Relaxed crystal structures

LiCa6Ni2 (Immm), relaxed in r2SCAN:
{"group": "Immm", "cell": {"a": 9.967, "b": 10.157, "c": 10.617}, "sites": [["Li", "2a", 0, 0, 0], ["Li", "2c", 0.5, 0.5, 0], ["Ca", "8l", 0, 0.2117, 0.2216], ["Ca", "8m", 0.3103, 0, 0.3212], ["Ca", "8n", 0.2986, 0.1812, 0], ["Ni", "4g", 0, 0.3851, 0], ["Ni", "4j", 0.5, 0, 0.1082]]}

Tm6Ni2Hg (Immm), relaxed in r2SCAN:
{"group": "Immm", "cell": {"a": 9.125, "b": 9.489, "c": 9.762}, "sites": [["Tm", "8l", 0, 0.2985, 0.233], ["Tm", "8m", 0.1948, 0, 0.173], ["Tm", "8n", 0.2905, 0.3172, 0], ["Ni", "4g", 0, 0.1432, 0], ["Ni", "4i", 0, 0, 0.3766], ["Hg", "2b", 0, 0.5, 0.5], ["Hg", "2d", 0.5, 0, 0.5]]}

Sc6Ni2Rh (Immm), relaxed in r2SCAN:
{"group": "Immm", "cell": {"a": 9.048, "b": 8.581, "c": 8.741}, "sites": [["Sc", "8l", 0, 0.3081, 0.2584], ["Sc", "8m", 0.2018, 0, 0.1738], ["Sc", "8n", 0.2622, 0.3218, 0], ["Ni", "4g", 0, 0.1506, 0], ["Ni", "4i", 0, 0, 0.3741], ["Rh", "2b", 0, 0.5, 0.5], ["Rh", "2d", 0.5, 0, 0.5]]}

Lu6Ni2Sn (Immm), relaxed in PBEsol:
{"group": "Immm", "cell": {"a": 8.989, "b": 9.239, "c": 9.783}, "sites": [["Lu", "8l", 0, 0.2931, 0.2351], ["Lu", "8m", 0.1933, 0, 0.1754], ["Lu", "8n", 0.2904, 0.3158, 0], ["Ni", "4g", 0, 0.1492, 0], ["Ni", "4i", 0, 0, 0.3768], ["Sn", "2b", 0, 0.5, 0.5], ["Sn", "2d", 0.5, 0, 0.5]]}
